Relaxed structures: In0.0625Al0.1875Ga0.75N/In0.1875Ga0.8125N on In0.1875Ga0.8125N(0001)

Each layer is strained to the substrate's lattice, and an alloy is one quasirandom cell.

Bulk In0.0625Al0.1875Ga0.75N, strained in its (0001) plane (3 Al, 12 Ga, 1 In and 16 N atoms), relaxed in r2SCAN+rVV10:
32
Lattice="6.5 0 0 -3.25 5.6292 0 0 0 10.2569" pbc="T T T"
N 1.762 0.898 0.621
N 4.74 0.902 0.633
N -0.002 3.874 0.597
N 3.252 3.71 0.678
In 0.004 1.877 1.251
Al 3.249 1.865 1.267
Ga -1.619 4.697 1.27
Ga 1.618 4.695 1.268
N 3.247 1.916 3.191
N -1.658 4.672 3.241
N 1.657 4.669 3.246
N 0.003 1.88 3.38
Al 3.253 3.748 3.82
Ga 1.642 0.932 3.866
Ga 4.858 0.934 3.853
Ga -0.002 3.77 3.879
N 3.288 3.771 5.73
N 1.635 0.894 5.824
N 4.866 0.935 5.803
N -0.035 3.782 5.835
Ga 0 1.874 6.395
Ga 3.25 1.89 6.384
Al -1.638 4.685 6.382
Ga 1.64 4.685 6.384
N 3.249 1.89 8.329
N -1.643 4.685 8.28
N 1.64 4.686 8.335
N -0.001 1.873 8.371
Ga 1.647 0.92 8.926
Ga 4.852 0.928 8.939
Ga -0.007 3.779 8.913
Ga 3.254 3.752 8.963

A superlattice of the two layers (5 Al, 35 Ga, 8 In and 48 N atoms), relaxed in r2SCAN:
96
Lattice="6.5 0 0 -3.25 5.6292 0 0 0 31.2533" pbc="T T T"
N 1.766 0.887 0.645
N 4.739 0.887 0.649
N 0.002 3.889 0.586
N 3.251 3.709 0.823
In 0.003 1.883 1.241
Al 3.251 1.848 1.313
Ga -1.605 4.698 1.323
Ga 1.608 4.696 1.328
N 3.249 1.9 3.222
N -1.648 4.668 3.276
N 1.65 4.666 3.285
N 0.005 1.877 3.374
Al 3.255 3.74 3.833
Ga 1.64 0.929 3.887
Ga 4.864 0.933 3.877
Ga -0.002 3.759 3.907
N 3.289 3.767 5.737
N 1.632 0.892 5.833
N 4.87 0.934 5.814
N -0.035 3.775 5.85
Ga 0.001 1.87 6.41
Ga 3.249 1.887 6.389
Al -1.639 4.683 6.388
Ga 1.642 4.682 6.389
N 3.248 1.888 8.324
N -1.645 4.686 8.276
N 1.639 4.686 8.33
N -0.002 1.87 8.373
Ga 1.648 0.92 8.928
Ga 4.848 0.927 8.936
Ga -0.009 3.779 8.903
Ga 3.254 3.75 8.952
N -0.005 3.876 10.832
N 1.762 0.901 10.872
N 4.736 0.905 10.878
N 3.251 3.709 10.91
In 0 1.882 11.49
Al 3.248 1.873 11.513
Ga -1.622 4.693 11.502
Ga 1.618 4.692 11.497
N 3.248 1.931 13.432
N -1.662 4.666 13.458
N 1.659 4.665 13.455
N -0.001 1.893 13.614
Ga 1.639 0.921 14.066
Ga 4.858 0.92 14.063
Ga -0.001 3.789 14.101
Al 3.248 3.77 14.065
N 1.631 0.825 15.974
N 4.867 0.825 15.973
N -0.001 3.863 16.042
N 3.249 3.866 15.984
In -0.001 1.872 16.733
In 3.249 1.879 16.729
Ga -1.617 4.704 16.686
Ga 1.615 4.704 16.686
N -1.532 4.751 18.659
N 1.53 4.751 18.659
N 3.25 1.768 18.848
N 0 1.872 18.888
Ga 1.632 0.915 19.436
Ga 4.867 0.915 19.436
Ga 0 3.781 19.379
In 3.249 3.785 19.411
N 1.627 0.923 21.399
N 4.873 0.923 21.399
N 0 3.764 21.354
N 3.25 3.754 21.53
Ga 0 1.882 21.981
Ga 3.25 1.862 22.034
Ga -1.61 4.687 22.035
Ga 1.61 4.687 22.035
N 0 1.89 23.947
N 3.25 1.878 23.993
N -1.614 4.683 23.971
N 1.615 4.683 23.971
Ga 1.615 0.926 24.554
Ga 4.886 0.926 24.553
Ga 0.001 3.76 24.594
Ga 3.25 3.773 24.579
N 1.605 0.836 26.469
N 4.897 0.836 26.468
N 0.001 3.847 26.542
N 3.251 3.87 26.547
In 3.251 1.867 27.205
Ga -1.613 4.71 27.186
Ga 1.615 4.71 27.186
In 0.001 1.875 27.3
N -1.535 4.753 29.158
N 1.539 4.754 29.158
N 3.252 1.781 29.324
N 0.001 1.873 29.461
Ga 1.665 0.906 29.947
Ga 4.838 0.906 29.949
Ga 0.002 3.813 29.888
In 3.251 3.785 29.936

A superlattice of the two layers (5 Al, 38 Ga, 5 In and 48 N atoms), relaxed in r2SCAN:
96
Lattice="6.5 0 0 -3.25 5.6292 0 0 0 31.2533" pbc="T T T"
N 0.003 1.88 0.645
N 3.248 1.908 0.693
N -1.651 4.671 0.696
N 1.651 4.669 0.705
Ga 1.622 0.937 1.286
Ga 4.879 0.94 1.275
Ga -0.003 3.749 1.297
Al 3.254 3.751 1.267
N 1.621 0.898 3.246
N 4.881 0.94 3.227
N 3.288 3.773 3.172
N -0.035 3.767 3.256
Ga 3.25 1.887 3.81
Al -1.637 4.685 3.813
Ga 1.639 4.684 3.814
Ga 0.001 1.873 3.855
N -1.639 4.685 5.714
N 0 1.872 5.823
N 3.25 1.886 5.76
N 1.637 4.686 5.769
Ga 1.651 0.918 6.378
Ga 4.848 0.925 6.389
Ga -0.007 3.782 6.364
Ga 3.255 3.75 6.401
N 1.765 0.897 8.329
N 4.738 0.9 8.34
N -0.002 3.876 8.305
N 3.252 3.709 8.377
In 0.004 1.876 8.958
Al 3.249 1.867 8.98
Ga -1.621 4.694 8.985
Ga 1.621 4.693 8.984
N 3.248 1.92 10.906
N -1.661 4.67 10.958
N 1.662 4.668 10.964
N 0.004 1.879 11.082
Ga 1.64 0.934 11.581
Ga 4.861 0.937 11.569
Al 3.254 3.747 11.56
Ga -0.002 3.765 11.591
N 1.63 0.897 13.533
N 4.872 0.939 13.513
N -0.034 3.775 13.54
N 3.29 3.771 13.487
Ga 0.001 1.875 14.128
Ga 3.25 1.864 14.116
Al -1.613 4.698 14.109
Ga 1.616 4.697 14.11
N -1.532 4.747 15.995
N 3.25 1.768 16.057
N 0 1.875 16.107
N 1.533 4.746 16.052
Ga 1.633 0.926 16.713
Ga 4.866 0.934 16.725
Ga -0.006 3.767 16.704
In 3.259 3.757 16.733
N 1.627 0.934 18.699
N 4.87 0.938 18.706
N -0.004 3.757 18.685
N 3.25 3.752 18.857
Ga 0 1.882 19.32
Ga 3.248 1.865 19.37
Ga -1.612 4.694 19.359
Ga 1.609 4.694 19.355
N 0 1.887 21.296
N 3.249 1.878 21.338
N -1.617 4.687 21.31
N 1.615 4.686 21.307
Ga 1.617 0.926 21.914
Ga 4.881 0.926 21.911
Ga 0 3.764 21.942
Ga 3.249 3.774 21.938
N 1.61 0.834 23.838
N 4.889 0.833 23.836
N -0.001 3.85 23.902
N 3.249 3.865 23.926
In 3.25 1.861 24.611
Ga -1.61 4.709 24.571
Ga 1.608 4.709 24.571
In -0.001 1.876 24.662
N -1.526 4.755 26.564
N 1.526 4.756 26.564
N 3.25 1.768 26.749
N -0.001 1.876 26.818
Ga 0 3.789 27.312
In 3.249 3.787 27.324
Ga 1.637 0.914 27.36
Ga 4.863 0.914 27.363
N 1.628 0.921 29.334
N 4.871 0.921 29.338
N 0.001 3.769 29.305
N 3.25 3.756 29.46
Ga 0.001 1.879 29.927
Ga 3.248 1.862 29.979
Ga -1.614 4.692 29.995
Ga 1.614 4.69 29.999
